Relaxed structures: amorphous SiO2/HfO2 with an oxide layer of 50% Be and 50% Li

Each slab has the added oxide between SiO2 below and HfO2 above. Learned potentials melted, quenched and relaxed it. DFT then relaxed only its middle, for up to 12 steps.

A slab (Be4Hf24Li4O102Si24), relaxed in r2SCAN:
158
Lattice="10.5 0 0 0 10.5 0 0 0 27" pbc="T T F"
O 4.412 6.795 5
O 7.144 5.593 5.101
O 6.762 8.245 5.14
O 9.366 8.758 5.148
O 7.743 0.365 5.334
O 1.712 7.989 5.33
O 1.966 5.513 5.536
Si 6.051 6.814 5.515
O 9.973 4.476 5.583
Si 2.872 6.86 5.721
Si 7.913 9.271 5.729
O 7.751 3.126 5.879
Si 8.308 4.665 5.905
O 5.55 1.588 6.01
Si 0.274 8.526 5.968
Si 7.18 1.645 6.209
Si 0.908 4.649 6.442
O 0.64 10.018 6.459
O 3.124 0.401 6.561
O 1.903 3.441 6.965
Si 4.538 0.977 7.128
O 5.881 6.712 7.127
O 10.245 7.582 7.168
O 8.402 5.485 7.302
O 3.268 7.054 7.298
Si 1.796 0.036 7.43
O 7.734 9.245 7.377
O 4.245 4.676 7.503
O 7.498 1.3 7.787
O 0.429 5.288 7.874
Si 4.544 6.226 7.885
Si 3.195 3.532 7.977
Si 9.655 6.299 7.953
O 5.365 10.351 7.978
O 4.045 2.17 8.086
O 1.057 1.199 8.325
Si 6.973 10.341 8.336
O 2.264 9.379 8.476
O 9.036 6.778 9.348
O 4.748 6.381 9.45
O 2.658 3.928 9.454
O 9.611 10.328 9.499
Si 0.407 0.8 9.774
O 7.123 10.013 9.911
Si 2.738 9.701 10.059
O 3.749 0.48 10.195
O 10.357 2.049 10.655
O 6.25 4.545 10.75
Si 8.555 9.967 10.656
O 1.354 10.357 10.69
Si 9.618 7.227 10.761
Si 5.205 5.748 10.87
O 0.736 7.215 10.871
O 3.397 8.531 10.916
Li 8.086 4.765 10.98
Si 2.727 4.024 11.058
O 8.801 8.501 11.313
O 5.581 1.854 11.481
Si 4.063 1.331 11.558
O 8.016 3.028 11.555
Be 6.397 3.201 11.627
O 1.32 4.615 11.633
O 3.854 5.077 11.572
O 3.001 2.574 11.691
Si 9.229 2.071 11.849
O 9.456 5.936 11.768
O 5.728 6.956 11.792
O 8.623 0.506 11.899
Si 0.644 6.005 12.036
Li 6.536 0.48 12.489
Hf 4.467 8.391 12.636
O 3.826 0.335 12.837
Li 7.588 7.899 13.242
O 9.892 2.431 13.28
O 6.141 9.206 13.32
O 6.04 3.624 13.358
O 0.998 6.627 13.449
O 4.187 6.674 13.837
O 2.879 8.715 13.89
O 9.657 4.983 14.234
O 6.627 1.036 14.255
Si 9.482 3.45 14.499
Hf 4.914 4.97 14.479
Be 10.126 6.477 14.51
O 9.119 7.759 14.493
Li 10.075 9.398 14.5
Si 6.554 2.578 14.551
Be 6.187 10.032 14.725
Hf 2.926 0.126 14.778
O 2.429 2.05 14.966
Hf 2.491 7.064 15.008
O 8 3.1 15.058
O 3.051 4.948 15.303
O 1.133 9.83 15.338
O 4.748 10.138 15.507
O 5.425 3.021 15.664
O 6.146 5.823 15.675
O 10.404 2.974 15.794
Be 8.522 8.292 15.828
O 0.659 6.408 15.858
O 7.091 9.304 15.906
Hf 1.932 3.501 16.142
O 3.412 7.782 16.588
O 9.403 9.521 16.653
O 8.473 7.174 17.019
O 2.829 10.388 17.188
Hf 4.459 9.3 17.329
Hf 0.847 9.806 17.302
O 8.125 1.407 17.507
O 3.183 2.951 17.469
Hf 6.863 6.042 17.464
Hf 5.03 2.589 17.621
O 8.553 4.676 17.602
Hf 10.165 6.162 17.553
Hf 7.744 10.01 17.622
Hf 9.475 2.807 17.656
O 5.717 0.652 18.01
O 0.396 1.12 18.033
O 0.647 4.319 17.95
O 5.879 4.334 18.108
O 0.638 7.902 18.112
O 6.057 7.966 18.077
O 4.528 2.657 19.726
O 9.781 2.655 19.701
O 4.527 6.156 19.724
O 9.78 6.154 19.701
O 4.526 9.655 19.725
O 9.78 9.655 19.701
O 1.81 2.648 19.911
O 7.054 2.658 19.909
O 1.808 6.15 19.908
O 7.054 6.155 19.91
O 1.809 9.651 19.911
O 7.052 9.656 19.911
Hf 0.695 0.9 20.189
Hf 5.939 0.907 20.206
Hf 0.695 4.4 20.186
Hf 5.939 4.405 20.207
Hf 0.694 7.901 20.187
Hf 5.939 7.904 20.207
Hf 3.275 2.649 21.308
Hf 8.532 2.655 21.289
Hf 3.274 6.15 21.306
Hf 8.532 6.154 21.289
Hf 3.275 9.649 21.308
Hf 8.531 9.654 21.289
O 2.126 0.899 21.729
O 4.57 0.903 21.681
O 7.383 0.908 21.724
O 9.822 0.904 21.657
O 2.127 4.4 21.724
O 4.57 4.403 21.683
O 7.385 4.407 21.725
O 9.825 4.402 21.657
O 2.127 7.899 21.725
O 4.57 7.901 21.682
O 7.385 7.904 21.723
O 9.824 7.905 21.656

A slab (Be4Hf24Li4O102Si24), relaxed in r2SCAN:
158
Lattice="10.5 0 0 0 10.5 0 0 0 27" pbc="T T F"
O 4.008 6.889 5.047
O 0.987 2.714 5.185
O 1.86 5.415 5.174
O 1.375 8.033 5.231
O 0.278 0.039 5.378
O 5.607 4.732 5.418
O 6.736 7.254 5.432
Si 2.464 6.873 5.644
O 9.162 8.438 5.585
Si 5.41 6.345 5.742
O 5.872 1.86 5.768
Si 0.933 4.253 5.807
O 9.908 4.815 5.912
Si 0.179 8.973 5.884
Si 1.073 1.298 6.037
O 6.916 9.828 6.031
Si 6.163 3.413 6.235
Si 7.649 8.38 6.223
O 2.594 0.757 6.258
O 7.766 3.491 6.253
Si 6.219 0.589 6.765
Si 8.824 4.387 7.053
O 1.383 4.031 7.336
O 5.21 6.527 7.34
O 2.664 7.051 7.264
O 4.829 0.07 7.461
O 0.377 8.959 7.483
O 0.527 1.597 7.567
Si 3.307 0.58 7.713
O 5.564 3.476 7.735
O 8.032 5.595 7.733
O 7.77 8.082 7.833
O 7.292 1.156 7.877
Si 3.836 6.4 8.191
O 3.392 2.081 8.336
Si 0.557 3.048 8.315
O 9.531 3.603 8.293
O 3.46 4.846 8.314
Si 4.21 3.451 8.599
O 2.446 10.055 8.675
Si 7.81 6.776 8.753
O 9.297 10.316 9.028
Be 2.428 8.354 9.085
Si 0.329 9.541 9.078
Si 7.847 0.51 9.249
O 3.652 7.411 9.439
O 9.073 6.495 9.741
O 6.507 6.603 9.729
O 1.024 8.203 9.685
O 6.907 9.769 9.744
O 1.091 3.083 9.847
O 5.037 3.286 10.048
O 7.457 1.778 10.275
Li 1.893 1.399 10.452
O 0.626 10.452 10.546
O 7.55 4.337 10.642
Si 6.535 3.053 10.694
Si 8.779 5.396 10.909
Be 0.912 4.095 11.1
Si 6.05 9.714 11.093
O 4.604 10.449 11.081
Si 6.372 6.713 11.342
O 10.059 4.733 11.494
Li 3.503 8.848 11.541
O 5.79 8.172 11.606
O 7.965 6.562 11.934
O 2.022 4.393 12.124
O 5.502 5.593 12.132
Si 0.397 9.843 12.057
O 6.042 2.954 12.312
O 6.762 10.492 12.297
O 9.579 8.941 12.405
O 1.712 9.046 12.594
Be 9.028 7.58 12.839
O 0.352 0.81 12.87
Hf 4.915 0.725 13.04
O 3.005 1.472 13.006
Si 5.812 4.37 13.191
O 4.244 9.465 13.531
Li 7.867 0.241 13.698
Si 1.601 1.34 13.803
Hf 2.452 4.747 13.912
O 7.129 4.676 14.037
O 2.77 6.704 13.992
O 9.206 6.744 14.133
O 4.519 4.081 14.19
Hf 2.669 8.642 14.347
O 1.313 2.826 14.443
Be 8.351 5.455 14.492
O 6.201 0.702 14.653
O 1.666 0.119 14.928
O 1.033 5.21 15.454
O 9.003 5.023 15.87
Hf 10.326 6.839 15.918
O 9.841 1.534 15.967
O 9.32 8.788 15.973
O 3.858 9.062 16.004
O 4.376 1.69 16.155
Hf 0.145 3.376 16.198
O 5.45 5.609 16.306
O 1.412 8.168 16.25
O 6.312 8.306 16.322
Hf 5.508 10.315 16.272
Hf 5.276 3.596 16.399
Hf 0.158 10.309 16.438
Si 5.705 6.981 17.093
O 1.689 2.878 17.205
O 7.021 3.401 17.192
O 7.091 10.461 17.448
Hf 3.087 1.668 17.73
Hf 8.169 4.96 17.732
Hf 2.907 8.791 17.695
Hf 8.108 8.756 17.65
O 1.78 10.496 17.678
Li 8.142 1.576 17.843
O 9.621 6.794 17.82
O 9.661 3.637 18.039
O 7.056 6.768 18.015
O 4.396 7.281 18.021
O 4.35 3.345 18.094
O 9.614 10.155 18.145
O 4.318 10.353 18.12
O 3.167 1.645 19.78
O 8.418 1.649 19.768
O 3.167 5.145 19.78
O 8.421 5.151 19.765
O 3.164 8.652 19.78
O 8.418 8.659 19.765
O 0.449 1.65 19.971
O 5.696 1.647 19.974
O 0.45 5.147 19.967
O 5.696 5.15 19.966
O 5.693 8.65 19.967
O 0.447 8.651 19.973
Hf 9.837 6.899 20.249
Hf 4.582 3.398 20.26
Hf 9.835 3.398 20.25
Hf 4.581 6.899 20.26
Hf 4.579 10.399 20.263
Hf 9.833 10.402 20.253
Hf 1.919 1.646 21.366
Hf 7.173 1.648 21.356
Hf 1.918 5.144 21.364
Hf 7.172 5.15 21.35
Hf 1.917 8.648 21.366
Hf 7.17 8.65 21.352
O 3.216 3.394 21.736
O 8.466 3.4 21.721
O 3.216 6.897 21.736
O 8.469 6.902 21.718
O 3.215 10.398 21.741
O 8.467 10.402 21.729
O 0.771 3.399 21.787
O 6.026 3.402 21.781
O 0.774 6.896 21.782
O 6.027 6.901 21.78
O 0.771 10.4 21.787
O 6.025 10.397 21.785

A slab (Be4Hf24Li4O102Si24), relaxed in r2SCAN:
158
Lattice="10.5 0 0 0 10.5 0 0 0 27" pbc="T T F"
O 7.545 0.778 5.1
O 10.329 0.141 5.216
O 1.851 8.677 5.328
O 4.796 1.503 5.444
O 2.401 5.958 5.546
O 2.276 0.732 5.594
O 6.737 3.185 5.612
Si 8.825 0.057 5.828
O 4.416 7.71 5.829
O 8.548 8.969 5.823
Si 6.364 1.635 5.857
Si 1.202 10.078 5.921
O 6.147 5.694 6.024
Si 2.773 7.508 5.981
O 2.776 3.269 6.104
Si 3.366 1.736 6.211
Si 2.027 4.667 6.514
O 0.393 4.509 6.56
Si 6.69 4.343 6.724
O 9.346 6.672 6.764
Si 5.548 6.995 6.785
Si 8.456 7.984 7.089
O 8.212 4.478 7.267
O 6.854 7.806 7.297
O 8.913 0.657 7.36
O 6.475 1.238 7.439
Si 9.656 5.201 7.375
O 0.888 9.844 7.512
O 2.497 7.604 7.581
O 3.584 1.217 7.726
O 5.593 3.934 7.867
O 2.55 5.073 8.002
O 4.798 6.534 8.146
Si 7.773 1.135 8.423
O 9.142 8.653 8.394
Si 3.217 6.475 8.492
Si 0.05 9.358 8.814
O 10.115 5.268 8.923
Si 4.023 1.106 9.3
O 8.2 2.459 9.255
Si 5.274 3.871 9.465
O 4.85 10.233 9.491
O 7.501 0.109 9.651
O 5.044 2.286 9.729
O 10.064 0.041 9.828
O 0.917 8.439 9.857
O 2.764 6.707 10.024
O 4.135 4.716 10.137
O 6.678 4.348 10.163
O 2.688 1.27 10.268
Li 2.31 4.684 10.288
Si 9.506 5.63 10.346
O 8.278 6.549 10.364
Si 7.721 3.226 10.614
O 5.872 7.889 10.67
Si 8.701 10.287 10.684
Si 2.148 8.007 10.824
Si 5.005 9.254 10.811
O 9.146 4.041 11.017
O 3.391 8.986 10.954
Li 4.695 6.303 11.155
Be 7.386 7.589 11.151
O 0.372 5.595 11.27
O 8.43 8.854 11.311
O 1.246 3.121 11.527
Si 2.12 1.664 11.754
O 7.126 2.503 11.878
O 8.865 0.753 12.028
Si 0.092 4.151 12.009
O 5.502 10.012 12.131
O 1.036 0.584 12.326
O 1.88 7.575 12.352
Be 7.534 1.403 12.841
O 3.348 1.944 12.76
Be 8.725 8.433 12.815
O 7.652 7.255 12.877
Li 5.573 2.904 13.05
Si 10.139 0.35 13.172
O 4.372 6.88 13.205
O 10.097 4.339 13.461
O 9.741 9.341 13.511
Si 2.994 7.708 13.58
O 6.08 4.542 13.934
O 3.384 9.276 13.946
O 6.634 1.097 14
Hf 6.282 6.557 14.124
Hf 5.325 10.108 14.137
O 9.898 1.536 14.2
Be 3.17 2.456 14.186
O 1.82 2.929 14.744
O 6.11 8.487 14.919
O 2.271 7.382 14.977
O 4.325 2.829 15.185
Hf 10.242 3.276 15.171
O 8.223 3.221 15.838
O 7.231 5.804 15.811
Hf 6.134 3.854 15.858
O 4.3 10.465 15.959
Hf 2.679 9.104 16.095
O 1.096 10.19 16.056
O 0.941 4.88 16.185
O 4.39 5.167 16.221
Hf 2.781 3.758 16.354
Li 6.417 8.834 16.815
O 0.022 2.408 16.914
O 6.294 2.113 17.21
O 2.775 2.08 17.445
O 2.68 7.367 17.447
O 9.656 6.91 17.56
Hf 0.994 0.828 17.679
Hf 4.677 0.919 17.703
Hf 8.474 2.327 17.682
Hf 7.827 6.079 17.718
Hf 0.982 6.185 17.657
O 6.117 7.236 17.712
Hf 4.422 6.279 17.893
O 6.172 4.665 18.04
O 9.512 0.568 18.138
O 9.16 4.302 18.108
O 2.634 4.853 18.147
O 2.699 10.017 18.067
O 5.938 10.007 18.123
O 0.841 2.908 19.686
O 4.343 2.908 19.683
O 7.845 2.91 19.681
O 0.834 8.16 19.678
O 4.343 8.158 19.678
O 7.854 8.16 19.678
O 0.842 0.187 19.872
O 4.343 0.183 19.874
O 7.845 0.187 19.869
O 0.84 5.434 19.874
O 4.341 5.433 19.875
O 7.842 5.436 19.87
Hf 2.589 4.319 20.168
Hf 6.092 4.32 20.165
Hf 9.59 4.317 20.166
Hf 2.59 9.573 20.161
Hf 6.095 9.571 20.16
Hf 9.593 9.568 20.163
Hf 0.842 1.653 21.267
Hf 4.343 1.655 21.265
Hf 7.845 1.653 21.263
Hf 0.839 6.907 21.262
Hf 4.342 6.906 21.262
Hf 7.844 6.906 21.261
O 2.592 2.948 21.641
O 6.094 2.948 21.636
O 9.588 2.946 21.639
O 2.588 8.199 21.629
O 6.095 8.198 21.63
O 9.593 8.197 21.641
O 2.592 0.507 21.689
O 6.094 0.506 21.688
O 9.592 0.503 21.69
O 2.59 5.759 21.69
O 6.092 5.758 21.688
O 9.589 5.754 21.69

A slab (Be4Hf24Li4O102Si24), relaxed in r2SCAN:
158
Lattice="10.5 0 0 0 10.5 0 0 0 28" pbc="T T F"
O 3.939 5.173 5.496
O 6.318 6.711 5.473
O 1.421 1.264 5.727
O 8.316 8.392 5.652
O 9.181 1.003 5.793
O 1.202 4.577 5.791
O 3.978 0.631 5.928
O 0.269 9.429 5.928
O 8.992 4.563 5.99
O 10.44 6.802 5.999
O 5.67 9.144 5.96
O 6.534 1.057 6.152
Si 5.37 5.598 6.165
Si 6.825 8.054 6.234
Si 0.126 0.5 6.311
O 6.305 4.277 6.321
Si 2.709 4.539 6.384
Si 9.786 8.22 6.358
Si 10.389 5.257 6.472
Si 5.329 0.082 6.602
Si 2.78 1.459 6.596
O 3.137 3.019 6.681
Si 7.97 1.132 6.875
Si 7.769 4.099 6.98
O 8.038 2.604 7.51
O 4.993 6.322 7.565
O 2.613 5.385 7.768
O 0.086 0.824 7.923
O 7.034 8.044 7.863
O 9.595 8.329 7.973
O 8.042 10.459 7.987
O 2.591 0.856 8.097
O 10.423 5.112 8.107
O 5.168 0.045 8.225
O 7.86 4.992 8.329
Si 3.793 6.082 8.609
Si 8.206 8.943 8.552
Si 1.27 0.757 9.024
Si 9.235 4.966 9.199
O 3.3 7.392 9.418
O 4.498 5.114 9.736
O 1.16 2.162 9.83
Si 5.088 0.04 9.879
O 9.377 3.591 10.003
O 1.31 9.975 9.98
O 9.219 6.222 10.245
O 8.105 8.652 10.158
O 5.149 8.966 10.372
O 6.228 0.935 10.525
O 3.643 0.53 10.581
Si 10.361 2.54 10.711
O 6.714 6.295 10.772
Si 3.959 7.954 10.813
Si 8.064 7.15 10.923
Li 7.908 0.306 10.999
O 9.592 1.171 11.055
Si 5.308 5.502 11.116
Li 5.747 2.591 11.237
Si 2.379 10.224 11.225
O 2.863 8.759 11.697
O 4.428 6.738 11.763
Be 10.428 0.236 11.957
O 0.412 3.195 12.082
O 5.428 4.245 12.069
O 1.452 0.447 12.306
O 8.327 7.47 12.51
O 9.598 9.748 12.68
O 8.558 3.157 13.35
Si 10.193 3.294 13.503
Si 9.165 8.481 13.488
Li 4.886 4.466 13.945
Li 1.396 0.744 14.105
O 0.083 4.746 14.056
O 10.436 7.607 14.101
O 6.505 1.818 14.402
O 0.098 2.085 14.519
O 4.232 0.285 14.629
Si 7.539 3.09 14.598
Be 1.276 8.099 14.729
O 6.67 4.412 14.765
O 8.346 8.976 14.823
O 1.759 9.495 14.902
Si 5.051 1.586 15.07
O 4.153 2.929 15.193
Hf 10.45 5.969 15.511
O 4.73 5.96 15.583
Be 9.676 1.809 15.7
O 1.812 6.97 15.706
O 8.442 2.783 15.968
O 8.613 5.585 16.123
Hf 6.625 5.915 16.132
Hf 3.116 9.982 16.132
O 2.213 1.241 16.636
O 9.846 0.619 16.672
O 5.183 1.29 16.732
Hf 8.656 9.286 16.73
O 0.207 4.382 16.803
O 10.012 7.854 16.832
O 4.231 8.423 16.788
Hf 3.415 6.488 16.922
O 7.073 7.751 16.961
Hf 3.512 2.706 17.198
O 2.895 4.547 17.198
Hf 8.742 4.19 17.771
O 6.716 4.896 17.8
O 1.862 9.623 17.932
O 7.227 10.018 17.994
Hf 0.721 0.963 18.208
Hf 5.653 8.34 18.281
Hf 0.705 8.096 18.39
Hf 6.239 1.139 18.473
Hf 1.203 4.503 18.493
O 1.884 6.481 18.464
O 4.654 6.602 18.638
O 2.026 2.608 18.659
O 7.356 2.779 18.717
O 10.003 2.822 18.751
O 4.824 2.869 18.796
O 9.752 5.787 18.804
O 9.925 9.73 18.825
Be 6.165 3.89 18.909
O 4.746 10.019 18.87
O 0.597 1.002 20.455
O 5.848 1.003 20.457
O 0.598 4.512 20.453
O 5.848 4.508 20.457
O 0.599 8.009 20.454
O 5.848 8.009 20.457
O 8.569 4.512 20.649
O 3.32 8.011 20.65
O 3.32 1.012 20.651
O 8.57 1.013 20.651
O 3.321 4.512 20.652
O 8.572 8.01 20.65
Hf 4.435 2.762 20.944
Hf 9.683 2.763 20.94
Hf 4.435 6.263 20.941
Hf 9.686 6.262 20.938
Hf 4.436 9.762 20.94
Hf 9.686 9.762 20.938
Hf 1.85 1.009 22.04
Hf 7.1 1.009 22.041
Hf 1.849 4.511 22.039
Hf 7.1 4.511 22.041
Hf 1.85 8.01 22.039
Hf 7.102 8.01 22.041
O 0.557 2.763 22.409
O 5.807 2.761 22.415
O 0.556 6.263 22.411
O 5.807 6.265 22.413
O 0.556 9.761 22.411
O 5.808 9.762 22.413
O 2.997 2.761 22.467
O 8.248 2.763 22.467
O 2.997 6.261 22.465
O 8.249 6.259 22.465
O 2.997 9.761 22.464
O 8.248 9.761 22.463

A slab (Be4Hf24Li4O102Si24), relaxed in r2SCAN:
158
Lattice="10.5 0 0 0 10.5 0 0 0 28" pbc="T T F"
O 1.486 5.811 5.452
O 1.448 0.438 5.745
O 2.027 2.975 5.707
O 0.643 8.482 5.808
O 9.312 0.175 6.126
O 3.98 1.221 6.123
O 10.128 4.132 6.204
Si 1.259 4.335 6.165
O 6.756 0.891 6.288
Si 2.407 1.551 6.441
Si 1.515 7.2 6.361
O 5.111 9.277 6.369
Si 0.287 9.986 6.367
O 3.102 7.544 6.574
Si 5.26 0.381 6.694
Si 8.188 0.898 7.1
Si 4.492 8.036 7.252
O 8.543 2.497 7.427
O 7.865 5.227 7.381
O 5.612 6.841 7.448
Si 9.067 4.085 7.46
O 1.867 4.511 7.668
O 0.76 6.857 7.767
O 0.387 9.993 7.99
O 2.063 1.444 8.071
Si 6.961 6.324 8.246
O 5.217 0.581 8.294
O 8.077 10.421 8.445
Si 0.943 5.465 8.588
O 10.018 4.666 8.711
O 7.754 7.709 8.679
O 4.125 8.691 8.709
Si 0.948 0.635 8.992
Si 7.686 9.152 9.376
Si 4.861 9.972 9.402
O 0.092 1.881 9.536
O 6.597 5.61 9.618
O 6.23 9.402 10.014
O 1.557 5.626 10.071
O 1.319 10.309 10.309
O 4.057 0.068 10.671
O 8.582 9.157 10.758
O 0.706 7.871 10.991
Si 10.227 2.194 11.08
Be 6.72 5.605 11.113
O 9.814 3.705 11.229
O 8.916 1.279 11.305
Si 1.334 6.429 11.453
Si 0.97 9.342 11.532
O 8.135 5.564 11.898
Si 8.751 10.325 11.914
O 0.888 1.772 12.138
O 5.64 5.962 12.125
Li 8.504 7.41 12.096
Si 3.715 10.334 12.223
O 2.66 6.727 12.299
Si 9.443 4.777 12.359
O 0.15 5.863 12.411
O 2.357 9.388 12.394
O 10.197 9.755 12.507
O 7.273 10.455 12.676
O 3.34 1.262 12.924
O 2.19 3.874 12.958
O 4.741 9.447 13.112
Si 2.042 2.321 13.155
O 7.098 7.801 13.407
Be 6.342 9.202 13.485
Si 6.14 6.457 13.551
O 9.395 3.93 13.785
Be 3.04 4.682 13.931
Hf 3.179 7.694 13.96
Si 7.447 0.887 14.14
O 8.991 1.048 14.174
O 4.355 3.928 14.208
O 6.702 5.126 14.438
O 6.598 2.281 14.536
O 4.933 7.056 14.49
Li 0.145 0.687 14.698
O 1.683 1.942 14.716
Li 3.179 0.495 14.824
Si 5.8 3.802 14.793
O 2.429 5.945 14.801
O 6.747 10.089 14.918
O 2.356 9.247 15
O 9.441 6.062 15.137
Si 9.522 4.49 15.29
Be 9.708 7.36 15.74
O 0.404 4.163 16.189
O 5.694 3.681 16.439
O 8.486 3.892 16.479
O 0.533 7.697 16.489
O 8.567 7.967 16.596
O 0.606 0.509 16.661
O 3.13 0.75 16.71
Hf 1.741 2.362 16.768
O 2.915 4.078 16.796
Hf 1.887 5.875 16.777
Hf 7.27 9.537 16.845
O 8.42 0.803 16.864
O 3.065 7.556 16.873
Hf 1.919 9.37 16.944
O 5.945 0.586 17.248
Hf 7.032 2.333 17.24
Li 7.105 6.264 17.272
O 5.878 8.409 17.554
O 5.516 5.802 18.139
Hf 4.405 4.169 18.219
O 0.376 5.866 18.249
Hf 9.828 0.617 18.271
Hf 4.311 0.83 18.338
O 0.311 2.499 18.252
Hf 9.639 4.24 18.261
Hf 4.399 7.449 18.343
Hf 9.734 7.661 18.311
O 0.437 9.328 18.52
O 2.998 2.381 18.703
O 5.577 2.546 18.671
O 3.02 5.806 18.734
O 8.397 5.942 18.71
O 8.351 9.445 18.727
O 3.29 9.464 18.672
O 8.302 2.564 18.785
O 4.24 0.674 20.404
O 9.487 0.683 20.392
O 4.244 4.176 20.402
O 9.489 4.181 20.396
O 4.244 7.668 20.407
O 9.491 7.678 20.397
O 1.713 0.669 20.588
O 6.959 0.684 20.596
O 1.714 4.168 20.59
O 6.962 4.186 20.601
O 1.717 7.667 20.595
O 6.962 7.68 20.599
Hf 2.83 2.42 20.881
Hf 8.075 2.433 20.881
Hf 2.832 5.917 20.885
Hf 8.077 5.932 20.885
Hf 2.83 9.42 20.886
Hf 8.075 9.433 20.879
Hf 0.24 0.671 21.976
Hf 5.491 0.679 21.99
Hf 0.241 4.169 21.98
Hf 5.491 4.179 21.992
Hf 0.242 7.669 21.981
Hf 5.493 7.676 21.994
O 1.389 2.417 22.403
O 4.197 2.428 22.359
O 6.64 2.43 22.412
O 9.447 2.429 22.352
O 1.386 5.916 22.404
O 4.194 5.92 22.367
O 6.639 5.932 22.418
O 9.445 5.927 22.358
O 1.385 9.419 22.404
O 4.194 9.426 22.365
O 6.637 9.43 22.409
O 9.444 9.432 22.35

A slab (Be4Hf24Li4O102Si24), relaxed in r2SCAN:
158
Lattice="10.5 0 0 0 10.5 0 0 0 27" pbc="T T F"
O 3.78 10.468 5.241
O 1.109 0.936 5.319
O 9.047 0.356 5.53
O 6.567 9.819 5.499
O 8.426 7.992 5.658
Si 2.573 0.771 6
Si 8.095 9.594 6.032
Si 10.237 1.318 6.154
O 10.096 2.97 6.164
O 6.473 6.124 6.156
Si 5.128 10.182 6.165
O 3.135 2.263 6.339
O 8.878 5.301 6.403
Si 7.968 6.648 6.513
O 5.051 3.951 6.684
O 5.435 1.147 6.846
O 4.681 8.892 7.05
Si 4.541 2.48 7.135
Si 9.962 4.317 7.127
Si 5.628 5.337 7.307
O 0.673 5.413 7.406
O 2.347 10.496 7.436
O 8.275 9.634 7.644
O 10.433 0.871 7.709
O 2.32 7.533 7.825
O 4.578 6.407 7.915
O 7.896 7.128 8.082
Si 3.906 7.888 8.063
Si 0.96 6.769 8.3
O 10.276 7.886 8.288
Si 1.273 0.52 8.54
O 6.603 4.826 8.505
O 9.624 3.639 8.573
Si 8.754 8.41 8.596
O 4.354 2.448 8.741
O 1.843 1.845 9.261
O 4.324 8.466 9.535
O 2.751 4.23 9.719
O 0.893 9.954 9.713
Si 3.132 2.68 9.756
O 1.257 6.352 9.841
Si 9.229 3.705 10.136
Si 6.631 5.188 10.063
O 8.585 8.808 10.131
O 8.214 4.962 10.447
O 6.3 6.706 10.528
Si 2.496 5.581 10.557
O 8.605 2.311 10.672
O 3.855 6.356 10.71
Si 4.926 7.635 10.828
O 5.747 4.134 10.903
O 10.495 4.003 11.069
O 3.497 2.239 11.281
O 6.193 9.064 11.27
Si 0.914 10.089 11.351
Si 7.786 9.146 11.491
O 0.082 0.93 11.734
O 2.465 10.328 11.689
Si 9.068 1.447 11.986
Li 8.221 6.171 11.993
O 8.123 0.117 12.084
O 1.991 5.19 12.054
Si 3.394 0.97 12.311
O 0.404 8.877 12.293
Si 0.461 4.774 12.415
O 4.431 8.052 12.39
Si 5.84 4.011 12.519
O 8.278 8.071 12.627
O 10.05 6.053 12.725
Be 5.453 9.424 12.658
O 4.744 0.29 12.775
Li 2.733 3.642 12.932
O 6.392 2.581 12.977
O 6.88 5.198 13.035
O 4.43 4.304 13.255
O 8.998 2.257 13.376
O 2.699 1.644 13.638
O 0.608 3.787 13.656
Hf 9.917 7.827 13.676
O 6.131 8.966 14.088
Be 9.886 3.182 14.438
Hf 4.319 7.721 14.365
Li 4.57 0.427 14.631
O 2.605 6.67 14.564
Hf 7.248 2.324 14.762
Be 4.392 4.056 14.752
Hf 7.211 5.482 15.007
O 8.828 6.599 15.117
O 8.545 3.908 15.208
O 2.863 4.075 15.287
Hf 1.98 2.097 15.419
O 5.422 6.444 15.416
O 9.674 9.022 15.352
O 3.77 9.323 15.354
O 6.063 0.864 15.536
O 5.724 3.707 15.475
Hf 7.434 9.787 15.46
O 8.581 0.963 15.58
O 0.116 2.609 15.801
Si 2.322 5.603 15.767
O 0.786 5.678 16.268
O 1.452 0.299 16.377
O 3.613 1.647 16.42
O 3.281 5.944 17.013
O 7.3 5.675 17.073
Hf 9.417 5.825 17.066
O 7.011 9.133 17.146
Hf 3.16 9.953 17.063
Hf 9.236 2.207 17.239
O 7.302 2.496 17.171
Hf 0.08 9.315 17.2
Hf 5.399 2.195 17.411
O 1.873 8.491 17.414
Hf 5.295 5.916 17.525
O 9.746 0.458 18.047
O 9.62 4.07 18.014
O 9.767 7.558 17.957
O 4.83 0.241 18.072
O 4.782 4.006 18.069
O 4.86 7.832 18.06
Li 1.887 6.59 18.185
Be 5.859 9.122 18.155
O 0.668 2.31 19.692
O 5.921 2.31 19.698
O 0.672 5.806 19.691
O 5.921 5.811 19.699
O 0.67 9.307 19.692
O 5.924 9.307 19.697
O 3.396 2.312 19.895
O 8.642 2.311 19.886
O 3.394 5.813 19.893
O 8.644 5.813 19.885
O 3.393 9.314 19.894
O 8.646 9.311 19.887
Hf 4.51 0.562 20.186
Hf 9.759 0.562 20.174
Hf 4.51 4.064 20.183
Hf 9.758 4.062 20.172
Hf 4.508 7.564 20.185
Hf 9.76 7.562 20.173
Hf 1.922 2.311 21.279
Hf 7.176 2.309 21.28
Hf 1.922 5.809 21.279
Hf 7.177 5.812 21.28
Hf 1.921 9.31 21.28
Hf 7.178 9.308 21.28
O 0.629 0.561 21.648
O 0.629 4.062 21.647
O 0.628 7.561 21.648
O 3.069 0.562 21.709
O 5.883 0.56 21.655
O 8.325 0.56 21.702
O 3.07 4.062 21.707
O 5.882 4.064 21.655
O 8.323 4.062 21.699
O 3.068 7.562 21.708
O 5.882 7.566 21.655
O 8.325 7.56 21.703
